Relaxed structures: Fe2Zr2CSi2

Films of Fe2Zr2CSi2 with (100) faces were cut to different thicknesses. Each has the bulk's composition, and bare surfaces. Indices refer to the conventional cell of the ordered crystal (C2/m). The in-plane lattice was held at the bulk's, and all atoms relaxed.

The (100) surface of Fe2Zr2CSi2 (C2/m), 4.0 Å film, relaxed in PBEsol (Quantum ESPRESSO):
7
Lattice="6.3838 0 0 0 3.6891 0 0 0 16.2522" pbc="T T F"
Fe 2.311 1.845 6.614
Si 0.066 1.845 6.894
Zr 4.6 0 7.868
C 3.077 1.845 8.126
Zr 1.553 0 8.384
Si 6.087 1.845 9.359
Fe 3.842 1.845 9.639

The (100) surface of Fe2Zr2CSi2 (C2/m), 7.9 Å film, spin-polarized, relaxed in PBEsol (Quantum ESPRESSO):
14
Lattice="6.3838 0 0 0 3.6891 0 0 0 20.2075" pbc="T T F"
Fe 2.329 1.845 6.543
Si 0.115 1.845 6.916
Zr 4.588 0 7.727
C 3.133 1.845 8.073
Zr 1.591 0 8.593
Si 6 1.845 9.33
Fe 3.731 1.845 9.745
Fe 5.498 0 10.463
Si 3.229 0 10.878
Zr 1.255 1.845 11.614
C 6.097 0 12.135
Zr 4.641 1.845 12.48
Si 2.73 0 13.292
Fe 0.517 0 13.665

The (100) surface of Fe2Zr2CSi2 (C2/m), 11.9 Å film, spin-polarized, relaxed in PBEsol (Quantum ESPRESSO):
21
Lattice="6.3838 0 0 0 3.6891 0 0 0 24.1628" pbc="T T F"
Fe 2.322 1.845 6.54
Si 0.105 1.845 6.906
Zr 4.573 0 7.72
C 3.12 1.845 8.081
Zr 1.58 0 8.584
Si 5.993 1.845 9.321
Fe 3.725 1.845 9.754
Fe 5.49 0 10.462
Si 3.245 0 10.868
Zr 1.255 1.845 11.58
C 6.153 0 12.081
Zr 4.667 1.845 12.583
Si 2.677 0 13.295
Fe 0.433 0 13.7
Fe 2.198 1.845 14.409
Si 6.313 1.845 14.842
Zr 4.343 0 15.579
C 2.803 1.845 16.082
Zr 1.35 0 16.443
Si 5.817 1.845 17.257
Fe 3.601 1.845 17.623
